Relaxed structures from a DFT study of the etch step *NH + HBr(g) → Br (on 1 Ga) + *NH-H (HBr splitting its H-Br bond) on GaN(10-10), with one F on each top Ga and one H on each top N

They can include metastable forms, forms that only their symmetry keeps from distorting, and reference structures, such as a clean host or a free molecule. Many lattices were held, and may come from another functional. Learned potentials proposed many of the starting structures, and made any amorphous part.

A slab (1 Br, 12 F, 48 Ga, 13 H and 48 N atoms), relaxed in r2SCAN+rVV10 with the first 60 atoms held:
122
Lattice="10.8451 0 0 -4.9375 9.0948 0 0 0 27.5" pbc="T T F"
F 1.775 0.061 6
F 4.566 1.577 6
F 7.358 3.093 6
F -0.695 4.609 6
F 2.098 6.124 6
F 4.889 7.641 6
H 8.356 1.256 6.646
H 0.303 2.772 6.646
H 3.095 4.287 6.646
H 5.887 5.803 6.646
H -2.166 7.319 6.646
H 0.626 8.835 6.646
Ga 1.409 0.735 7.594
N 8.537 0.923 7.599
Ga 4.201 2.25 7.594
N 0.484 2.439 7.599
Ga 6.993 3.766 7.594
N 3.276 3.954 7.599
Ga -1.06 5.282 7.594
N 6.068 5.47 7.599
Ga 1.732 6.798 7.594
N -1.985 6.986 7.599
Ga 4.524 8.314 7.594
N 0.807 8.502 7.599
Ga 6.811 0.772 8.478
N 3.098 0.953 8.52
Ga -1.242 2.288 8.478
N 5.89 2.469 8.52
Ga 1.55 3.803 8.478
N -2.163 3.984 8.52
Ga 4.343 5.319 8.478
N 0.629 5.5 8.52
Ga -3.711 6.835 8.478
N 3.421 7.016 8.52
Ga -0.918 8.351 8.478
N -4.632 8.532 8.52
Ga 0 0 10.345
N 7.122 0.199 10.312
Ga 2.792 1.516 10.345
N -0.931 1.714 10.311
Ga 5.585 3.031 10.345
N 1.862 3.23 10.311
Ga -2.469 4.547 10.345
N 4.654 4.746 10.312
Ga 0.324 6.063 10.345
N -3.399 6.262 10.312
Ga 3.116 7.579 10.345
N -0.607 7.778 10.311
Ga 5.423 0 11.237
Ga 8.214 1.516 11.238
Ga 0.162 3.032 11.237
Ga 2.954 4.548 11.237
Ga 5.746 6.063 11.238
Ga -2.307 7.579 11.237
N 1.7 0.198 11.264
N 4.492 1.714 11.264
N 7.284 3.23 11.265
N -0.769 4.745 11.264
N 2.024 6.261 11.264
N 4.816 7.777 11.264
Ga 1.404 0.747 13.104
N 8.495 0.963 13.091
Ga 4.189 2.273 13.103
N 0.459 2.454 13.058
Ga 6.984 3.789 13.096
N 3.26 3.991 13.068
Ga -1.092 5.315 13.086
N 6.066 5.511 13.062
Ga 1.719 6.832 13.094
N -1.986 7.045 13.098
Ga 4.511 8.359 13.094
N 0.789 8.541 13.09
N 3.11 0.946 14.046
Ga 9.606 2.276 13.996
N 5.887 2.472 14.028
Ga 1.539 3.785 13.954
N -2.167 3.994 14.027
Ga 4.356 5.337 13.959
N 0.613 5.498 13.981
Ga -3.698 6.834 13.999
N 3.42 7.047 14.01
N -4.638 8.541 14.035
Ga 6.799 0.749 14.052
Ga -0.872 8.339 14.073
N 9.91 1.706 15.817
Ga 5.608 3.11 15.827
N 1.82 3.217 15.766
N 4.677 4.791 15.768
Ga 0.292 6.007 15.81
N -3.387 6.282 15.821
Ga -0.006 0.016 15.877
N 7.082 0.205 15.908
Ga 2.737 1.53 15.851
Ga -2.483 4.576 15.864
Ga 3.128 7.598 15.86
N -0.537 7.761 15.942
Ga 2.959 4.527 16.599
N 2.032 6.171 16.587
N 7.299 3.213 16.737
N -0.76 4.685 16.744
Ga 5.765 6.061 16.749
N 1.727 0.151 16.759
Ga 8.23 1.511 16.779
N 4.313 2.097 16.835
Ga 0.164 2.995 16.755
Ga -2.269 7.55 16.813
N 4.831 7.758 16.764
Ga 0.786 8.608 17.171
H 4.653 1.367 17.468
H 3.964 2.737 17.584
H 1.981 6.412 17.585
H 1.557 0.516 17.705
H 7.108 3.555 17.687
H -0.955 5.051 17.685
H 4.617 8.073 17.718
F 0.673 2.314 18.316
F 3.217 4.068 18.314
F 6.066 5.292 18.322
F -2.072 6.613 18.322
F 2.128 7.993 18.274
F 8.74 1.096 18.421
Br 4.502 0.042 19.127

A slab (1 Br, 12 F, 48 Ga, 13 H and 48 N atoms), relaxed in r2SCAN+rVV10 with the first 60 atoms held:
122
Lattice="10.8451 0 0 -4.9375 9.0948 0 0 0 27.5" pbc="T T F"
F 1.775 0.061 6
F 4.566 1.577 6
F 7.358 3.093 6
F -0.695 4.609 6
F 2.098 6.124 6
F 4.889 7.641 6
H 8.356 1.256 6.646
H 0.303 2.772 6.646
H 3.095 4.287 6.646
H 5.887 5.803 6.646
H -2.166 7.319 6.646
H 0.626 8.835 6.646
Ga 1.409 0.735 7.594
N 8.537 0.923 7.599
Ga 4.201 2.25 7.594
N 0.484 2.439 7.599
Ga 6.993 3.766 7.594
N 3.276 3.954 7.599
Ga -1.06 5.282 7.594
N 6.068 5.47 7.599
Ga 1.732 6.798 7.594
N -1.985 6.986 7.599
Ga 4.524 8.314 7.594
N 0.807 8.502 7.599
Ga 6.811 0.772 8.478
N 3.098 0.953 8.52
Ga -1.242 2.288 8.478
N 5.89 2.469 8.52
Ga 1.55 3.803 8.478
N -2.163 3.984 8.52
Ga 4.343 5.319 8.478
N 0.629 5.5 8.52
Ga -3.711 6.835 8.478
N 3.421 7.016 8.52
Ga -0.918 8.351 8.478
N -4.632 8.532 8.52
Ga 0 0 10.345
N 7.122 0.199 10.312
Ga 2.792 1.516 10.345
N -0.931 1.714 10.311
Ga 5.585 3.031 10.345
N 1.862 3.23 10.311
Ga -2.469 4.547 10.345
N 4.654 4.746 10.312
Ga 0.324 6.063 10.345
N -3.399 6.262 10.312
Ga 3.116 7.579 10.345
N -0.607 7.778 10.311
Ga 5.423 0 11.237
Ga 8.214 1.516 11.238
Ga 0.162 3.032 11.237
Ga 2.954 4.548 11.237
Ga 5.746 6.063 11.238
Ga -2.307 7.579 11.237
N 1.7 0.198 11.264
N 4.492 1.714 11.264
N 7.284 3.23 11.265
N -0.769 4.745 11.264
N 2.024 6.261 11.264
N 4.816 7.777 11.264
Ga 1.394 0.758 13.101
N 8.518 0.957 13.074
Ga 4.187 2.274 13.101
N 0.463 2.472 13.073
Ga 6.978 3.79 13.101
N 3.257 3.988 13.072
Ga -1.074 5.306 13.1
N 6.048 5.504 13.074
Ga 1.718 6.822 13.1
N -2.006 7.019 13.073
Ga 4.509 8.337 13.1
N 0.788 8.535 13.072
Ga 6.817 0.76 13.995
N 3.094 0.957 14.029
Ga -1.237 2.278 13.996
N 5.886 2.475 14.031
Ga 1.557 3.788 13.994
N 8.677 3.99 14.031
Ga 4.348 5.305 13.996
N 0.626 5.503 14.028
Ga 7.137 6.826 13.995
N 3.417 7.02 14.03
Ga -0.913 8.338 13.993
N 6.207 8.539 14.031
N 7.122 0.2 15.823
N -0.931 1.716 15.826
N 1.863 3.225 15.823
N 4.648 4.744 15.828
N 7.441 6.262 15.822
N -0.61 7.778 15.821
Ga 10.831 0.016 15.868
Ga 2.784 1.525 15.869
Ga 5.575 3.049 15.868
Ga 8.363 4.567 15.866
Ga 0.31 6.082 15.861
Ga 3.104 7.598 15.865
N 1.709 0.163 16.741
N 4.513 1.684 16.74
Ga 0.17 3.018 16.745
Ga 2.956 4.531 16.749
N -0.756 4.719 16.742
N 2.035 6.234 16.742
Ga 8.223 1.499 16.751
N 7.3 3.203 16.752
Ga 5.753 6.045 16.751
Ga -2.298 7.559 16.751
N 4.827 7.748 16.751
Ga 0.494 9.072 16.754
H 1.569 0.474 17.711
H 4.329 1.97 17.71
H 7.115 3.541 17.704
H -0.938 5.057 17.694
H 1.85 6.572 17.694
H 4.643 8.087 17.703
F 8.609 0.818 18.349
F 6.115 5.351 18.349
F -1.918 6.845 18.338
F 0.888 8.366 18.341
F 0.545 2.414 18.38
F 3.263 3.891 18.384
H 2.46 2.148 19.654
Br 3.138 0.91 19.89

A slab (1 Br, 12 F, 48 Ga, 13 H and 48 N atoms), relaxed in r2SCAN+rVV10 with the first 60 atoms held:
122
Lattice="10.8451 0 0 -4.9375 9.0948 0 0 0 27.5" pbc="T T F"
F 1.775 0.061 6
F 4.566 1.577 6
F 7.358 3.093 6
F -0.695 4.609 6
F 2.098 6.124 6
F 4.889 7.641 6
H 8.356 1.256 6.646
H 0.303 2.772 6.646
H 3.095 4.287 6.646
H 5.887 5.803 6.646
H -2.166 7.319 6.646
H 0.626 8.835 6.646
Ga 1.409 0.735 7.594
N 8.537 0.923 7.599
Ga 4.201 2.25 7.594
N 0.484 2.439 7.599
Ga 6.993 3.766 7.594
N 3.276 3.954 7.599
Ga -1.06 5.282 7.594
N 6.068 5.47 7.599
Ga 1.732 6.798 7.594
N -1.985 6.986 7.599
Ga 4.524 8.314 7.594
N 0.807 8.502 7.599
Ga 6.811 0.772 8.478
N 3.098 0.953 8.52
Ga -1.242 2.288 8.478
N 5.89 2.469 8.52
Ga 1.55 3.803 8.478
N -2.163 3.984 8.52
Ga 4.343 5.319 8.478
N 0.629 5.5 8.52
Ga -3.711 6.835 8.478
N 3.421 7.016 8.52
Ga -0.918 8.351 8.478
N -4.632 8.532 8.52
Ga 0 0 10.345
N 7.122 0.199 10.312
Ga 2.792 1.516 10.345
N -0.931 1.714 10.311
Ga 5.585 3.031 10.345
N 1.862 3.23 10.311
Ga -2.469 4.547 10.345
N 4.654 4.746 10.312
Ga 0.324 6.063 10.345
N -3.399 6.262 10.312
Ga 3.116 7.579 10.345
N -0.607 7.778 10.311
Ga 5.423 0 11.237
Ga 8.214 1.516 11.238
Ga 0.162 3.032 11.237
Ga 2.954 4.548 11.237
Ga 5.746 6.063 11.238
Ga -2.307 7.579 11.237
N 1.7 0.198 11.264
N 4.492 1.714 11.264
N 7.284 3.23 11.265
N -0.769 4.745 11.264
N 2.024 6.261 11.264
N 4.816 7.777 11.264
Ga 1.398 0.757 13.1
N 8.519 0.955 13.073
Ga 4.188 2.272 13.1
N 0.466 2.471 13.072
Ga 6.98 3.788 13.102
N 3.259 3.987 13.073
Ga -1.071 5.304 13.101
N 6.05 5.502 13.073
Ga 1.72 6.82 13.1
N -2.003 7.018 13.072
Ga 4.512 8.335 13.1
N 0.789 8.533 13.073
Ga 6.819 0.756 13.994
N 3.097 0.955 14.03
Ga -1.235 2.275 13.993
N 5.887 2.47 14.03
Ga 1.559 3.788 13.995
N -2.165 3.988 14.029
Ga 4.352 5.303 13.996
N 0.628 5.504 14.031
Ga -3.702 6.82 13.993
N 3.42 7.017 14.03
Ga -0.91 8.334 13.995
N -4.633 8.534 14.028
N 7.121 0.194 15.822
N -0.928 1.71 15.819
N 1.865 3.229 15.824
N 4.659 4.743 15.828
N -3.395 6.253 15.821
N -0.607 7.772 15.826
Ga -0.007 0.014 15.862
Ga 2.784 1.53 15.865
Ga 5.576 3.042 15.866
Ga -2.472 4.554 15.869
Ga 0.318 6.076 15.868
Ga 3.108 7.593 15.864
N 1.716 0.167 16.742
N 7.299 3.189 16.738
N -0.745 4.713 16.742
Ga 5.76 6.046 16.744
Ga -2.299 7.558 16.744
N 4.833 7.746 16.741
Ga 8.231 1.489 16.75
N 4.508 1.68 16.751
Ga 0.173 3.006 16.751
Ga 2.967 4.526 16.755
N 2.043 6.23 16.752
Ga 0.497 9.072 16.754
H 1.533 0.502 17.696
H 4.324 2.02 17.703
H 7.16 3.496 17.709
H -0.931 5.001 17.712
H 1.858 6.57 17.703
H 4.65 8.085 17.693
F 8.607 0.769 18.335
F 0.561 2.307 18.342
F 3.352 3.844 18.352
F 6.129 5.446 18.385
F -1.993 6.917 18.377
F 0.858 8.378 18.351
H 7.892 5.105 19.636
Br 8.668 3.928 19.888

A slab (1 Br, 12 F, 48 Ga, 13 H and 48 N atoms), relaxed in r2SCAN+rVV10 with the first 60 atoms held:
122
Lattice="10.8451 0 0 -4.9375 9.0948 0 0 0 27.5" pbc="T T F"
F 1.775 0.061 6
F 4.566 1.577 6
F 7.358 3.093 6
F -0.695 4.609 6
F 2.098 6.124 6
F 4.889 7.641 6
H 8.356 1.256 6.646
H 0.303 2.772 6.646
H 3.095 4.287 6.646
H 5.887 5.803 6.646
H -2.166 7.319 6.646
H 0.626 8.835 6.646
Ga 1.409 0.735 7.594
N 8.537 0.923 7.599
Ga 4.201 2.25 7.594
N 0.484 2.439 7.599
Ga 6.993 3.766 7.594
N 3.276 3.954 7.599
Ga -1.06 5.282 7.594
N 6.068 5.47 7.599
Ga 1.732 6.798 7.594
N -1.985 6.986 7.599
Ga 4.524 8.314 7.594
N 0.807 8.502 7.599
Ga 6.811 0.772 8.478
N 3.098 0.953 8.52
Ga -1.242 2.288 8.478
N 5.89 2.469 8.52
Ga 1.55 3.803 8.478
N -2.163 3.984 8.52
Ga 4.343 5.319 8.478
N 0.629 5.5 8.52
Ga -3.711 6.835 8.478
N 3.421 7.016 8.52
Ga -0.918 8.351 8.478
N -4.632 8.532 8.52
Ga 0 0 10.345
N 7.122 0.199 10.312
Ga 2.792 1.516 10.345
N -0.931 1.714 10.311
Ga 5.585 3.031 10.345
N 1.862 3.23 10.311
Ga -2.469 4.547 10.345
N 4.654 4.746 10.312
Ga 0.324 6.063 10.345
N -3.399 6.262 10.312
Ga 3.116 7.579 10.345
N -0.607 7.778 10.311
Ga 5.423 0 11.237
Ga 8.214 1.516 11.238
Ga 0.162 3.032 11.237
Ga 2.954 4.548 11.237
Ga 5.746 6.063 11.238
Ga -2.307 7.579 11.237
N 1.7 0.198 11.264
N 4.492 1.714 11.264
N 7.284 3.23 11.265
N -0.769 4.745 11.264
N 2.024 6.261 11.264
N 4.816 7.777 11.264
Ga 1.401 0.754 13.103
N 8.509 0.945 13.061
Ga 4.195 2.26 13.104
N 0.466 2.469 13.066
Ga 6.965 3.8 13.095
N 3.279 3.981 13.057
Ga -1.079 5.311 13.094
N 6.061 5.526 13.09
Ga 1.724 6.839 13.085
N -2.005 7.023 13.09
Ga 4.512 8.331 13.095
N 0.762 8.533 13.096
Ga 6.812 0.755 13.998
N 3.1 0.937 14.047
Ga 9.587 2.284 13.959
N 5.89 2.473 14.033
Ga 1.575 3.798 13.953
N 8.661 3.999 14.01
Ga 4.355 5.306 13.995
N 0.643 5.508 13.98
N 3.419 7.02 14.026
N -4.632 8.536 14.028
Ga -3.683 6.835 14.052
Ga -0.928 8.305 14.074
Ga 10.77 0.02 15.827
N 7.106 0.197 15.82
N 9.87 1.718 15.767
N 1.9 3.254 15.765
N 4.672 4.739 15.814
Ga 0.395 6.057 15.809
Ga 2.815 1.568 15.853
Ga 5.583 3.039 15.876
Ga 8.361 4.547 15.859
N -3.376 6.298 15.905
Ga 3.105 7.603 15.862
N -0.625 7.707 15.941
Ga 0.181 3.014 16.597
N -0.691 4.688 16.587
Ga 8.213 1.498 16.749
N 2.077 6.216 16.743
N 4.827 7.752 16.734
N 1.479 0.556 16.836
N 4.523 1.661 16.759
N 7.299 3.204 16.763
Ga 2.992 4.519 16.752
Ga 5.749 6.045 16.776
Ga 0.497 9.044 16.813
Ga -2.057 7.061 17.168
H -3.034 8.969 17.471
H 1.131 1.198 17.583
H -0.863 4.861 17.586
H 4.309 2.004 17.704
H 7.151 3.555 17.717
H 1.877 6.577 17.684
H 4.645 8.093 17.687
F 8.692 0.827 18.323
F 0.422 2.55 18.313
F 3.281 3.721 18.314
F -2.281 5.598 18.267
F 1.174 8.368 18.322
F 5.809 5.398 18.421
Br -1.834 8.371 19.125

A slab (1 Br, 12 F, 48 Ga, 13 H and 48 N atoms), relaxed in r2SCAN+rVV10 with the first 60 atoms held:
122
Lattice="10.8451 0 0 -4.9375 9.0948 0 0 0 27.5" pbc="T T F"
F 1.775 0.061 6
F 4.566 1.577 6
F 7.358 3.093 6
F -0.695 4.609 6
F 2.098 6.124 6
F 4.889 7.641 6
H 8.356 1.256 6.646
H 0.303 2.772 6.646
H 3.095 4.287 6.646
H 5.887 5.803 6.646
H -2.166 7.319 6.646
H 0.626 8.835 6.646
Ga 1.409 0.735 7.594
N 8.537 0.923 7.599
Ga 4.201 2.25 7.594
N 0.484 2.439 7.599
Ga 6.993 3.766 7.594
N 3.276 3.954 7.599
Ga -1.06 5.282 7.594
N 6.068 5.47 7.599
Ga 1.732 6.798 7.594
N -1.985 6.986 7.599
Ga 4.524 8.314 7.594
N 0.807 8.502 7.599
Ga 6.811 0.772 8.478
N 3.098 0.953 8.52
Ga -1.242 2.288 8.478
N 5.89 2.469 8.52
Ga 1.55 3.803 8.478
N -2.163 3.984 8.52
Ga 4.343 5.319 8.478
N 0.629 5.5 8.52
Ga -3.711 6.835 8.478
N 3.421 7.016 8.52
Ga -0.918 8.351 8.478
N -4.632 8.532 8.52
Ga 0 0 10.345
N 7.122 0.199 10.312
Ga 2.792 1.516 10.345
N -0.931 1.714 10.311
Ga 5.585 3.031 10.345
N 1.862 3.23 10.311
Ga -2.469 4.547 10.345
N 4.654 4.746 10.312
Ga 0.324 6.063 10.345
N -3.399 6.262 10.312
Ga 3.116 7.579 10.345
N -0.607 7.778 10.311
Ga 5.423 0 11.237
Ga 8.214 1.516 11.238
Ga 0.162 3.032 11.237
Ga 2.954 4.548 11.237
Ga 5.746 6.063 11.238
Ga -2.307 7.579 11.237
N 1.7 0.198 11.264
N 4.492 1.714 11.264
N 7.284 3.23 11.265
N -0.769 4.745 11.264
N 2.024 6.261 11.264
N 4.816 7.777 11.264
Ga 1.401 0.751 13.099
N 8.506 0.949 13.064
Ga 4.203 2.27 13.092
N 0.466 2.47 13.071
Ga 6.967 3.802 13.097
N 3.276 3.988 13.061
Ga -1.08 5.316 13.094
N 6.064 5.527 13.096
Ga 1.721 6.838 13.089
N -2.006 7.026 13.094
Ga 4.502 8.329 13.084
N 0.763 8.533 13.1
Ga 6.808 0.76 14.003
N 3.118 0.943 14.013
Ga 9.584 2.294 13.96
N 5.89 2.481 14.038
Ga 1.566 3.809 13.957
N 8.662 4.007 14.011
Ga 4.356 5.313 13.998
N 0.635 5.515 13.99
N 3.413 7.023 14.03
N 6.201 8.522 14
Ga -3.676 6.827 14.069
Ga -0.924 8.302 14.081
Ga 10.695 0.041 15.77
N 7.091 0.199 15.83
Ga 2.846 1.632 15.792
N 9.841 1.732 15.774
N 1.906 3.279 15.771
N 4.678 4.758 15.821
Ga 0.376 6.037 15.832
Ga 5.589 3.058 15.881
Ga -2.454 4.541 15.868
N -3.338 6.295 15.945
Ga 3.092 7.606 15.866
N -0.641 7.693 15.966
H -2.9 8.602 16.266
N 1.58 0.376 16.52
N -0.665 4.63 16.617
Ga 0.219 2.944 16.657
N 4.823 7.76 16.73
Ga 8.19 1.506 16.762
N 4.521 1.677 16.751
N 7.299 3.219 16.774
Ga 2.996 4.543 16.761
Ga 5.765 6.06 16.777
N 2.066 6.227 16.754
Ga 0.476 9.048 16.811
Ga -2.041 7.067 17.289
H 1.563 0.446 17.545
H -0.857 4.838 17.608
H 4.289 2.013 17.695
H 7.141 3.573 17.725
H 1.864 6.588 17.694
H 4.652 8.114 17.68
F 8.636 0.813 18.333
F 0.558 2.292 18.27
F 3.316 3.767 18.325
F 1.06 8.349 18.346
F 5.9 5.416 18.421
F -2.116 5.618 18.393
Br -2.063 8.511 19.127
